Relaxed crystal structures

Gd2ThO2S3 (I4mm), relaxed in r2SCAN:
{"group": "I4mm", "cell": {"a": 3.904, "c": 21.156}, "sites": [["Gd", "2a", 0, 0, 0], ["Gd", "2a", 0, 0, 0.3152], ["Th", "2a", 0, 0, 0.6214], ["O", "4b", 0, 0.5, 0.0633], ["S", "2a", 0, 0, 0.1848], ["S", "2a", 0, 0, 0.4421], ["S", "2a", 0, 0, 0.8097]]}

GdCoGe3 (I4mm), relaxed in r2SCAN:
{"group": "I4mm", "cell": {"a": 4.251, "c": 9.745}, "sites": [["Gd", "2a", 0, 0, 0], ["Co", "2a", 0, 0, 0.6677], ["Ge", "2a", 0, 0, 0.4374], ["Ge", "4b", 0, 0.5, 0.7614]]}

GdBe2GeSi (I4mm), relaxed in r2SCAN:
{"group": "I4mm", "cell": {"a": 3.914, "c": 10.058}, "sites": [["Gd", "2a", 0, 0, 0], ["Si", "2a", 0, 0, 0.3745], ["Ge", "2a", 0, 0, 0.6254], ["Be", "4b", 0, 0.5, 0.2545]]}

CaBe2GeSi (I4mm), no spin, relaxed in r2SCAN:
{"group": "I4mm", "cell": {"a": 3.982, "c": 9.778}, "sites": [["Ca", "2a", 0, 0, 0], ["Si", "2a", 0, 0, 0.3745], ["Ge", "2a", 0, 0, 0.6246], ["Be", "4b", 0, 0.5, 0.2525]]}

GdHfAl6 (I4mm), relaxed in r2SCAN:
{"group": "I4mm", "cell": {"a": 4.089, "c": 17.472}, "sites": [["Gd", "2a", 0, 0, 0.12], ["Hf", "2a", 0, 0, 0.8831], ["Al", "2a", 0, 0, 0.3733], ["Al", "2a", 0, 0, 0.6239], ["Al", "4b", 0, 0.5, 0.9965], ["Al", "4b", 0, 0.5, 0.2564]]}

Ce6GdTh (I4mm), relaxed in r2SCAN:
{"group": "I4mm", "cell": {"a": 4.891, "c": 19.92}, "sites": [["Gd", "2a", 0, 0, 0.125], ["Th", "2a", 0, 0, 0.879], ["Ce", "2a", 0, 0, 0.3772], ["Ce", "2a", 0, 0, 0.6261], ["Ce", "4b", 0, 0.5, -0.001], ["Ce", "4b", 0, 0.5, 0.2563]]}

Ce6YTh (I4mm), no spin, relaxed in r2SCAN:
{"group": "I4mm", "cell": {"a": 4.804, "c": 19.371}, "sites": [["Y", "2a", 0, 0, 0.125], ["Th", "2a", 0, 0, 0.8771], ["Ce", "2a", 0, 0, 0.3717], ["Ce", "2a", 0, 0, 0.6262], ["Ce", "4b", 0, 0.5, -0.0013], ["Ce", "4b", 0, 0.5, 0.2518]]}

Ce2GdTh5 (I4mm), relaxed in r2SCAN:
{"group": "I4mm", "cell": {"a": 5.01, "c": 20.182}, "sites": [["Gd", "2a", 0, 0, 0.124], ["Th", "2a", 0, 0, 0.8744], ["Th", "2a", 0, 0, 0.3725], ["Th", "2a", 0, 0, 0.6238], ["Ce", "4b", 0, 0.5, -0.0039], ["Th", "4b", 0, 0.5, 0.2492]]}

Ce2GdTh6 (I4mm), relaxed in r2SCAN:
{"group": "I4mm", "cell": {"a": 3.549, "c": 45.483}, "sites": [["Gd", "2a", 0, 0, 0], ["Ce", "2a", 0, 0, 0.5582], ["Ce", "2a", 0, 0, 0.1116], ["Th", "2a", 0, 0, 0.665], ["Th", "2a", 0, 0, 0.2204], ["Th", "2a", 0, 0, 0.7762], ["Th", "2a", 0, 0, 0.3317], ["Th", "2a", 0, 0, 0.8873], ["Th", "2a", 0, 0, 0.4426]]}

GdYbAl6 (I4mm), relaxed in r2SCAN:
{"group": "I4mm", "cell": {"a": 4.221, "c": 17.361}, "sites": [["Gd", "2a", 0, 0, 0.119], ["Yb", "2a", 0, 0, 0.8778], ["Al", "2a", 0, 0, 0.3714], ["Al", "2a", 0, 0, 0.6338], ["Al", "4b", 0, 0.5, -0.0041], ["Al", "4b", 0, 0.5, 0.2512]]}
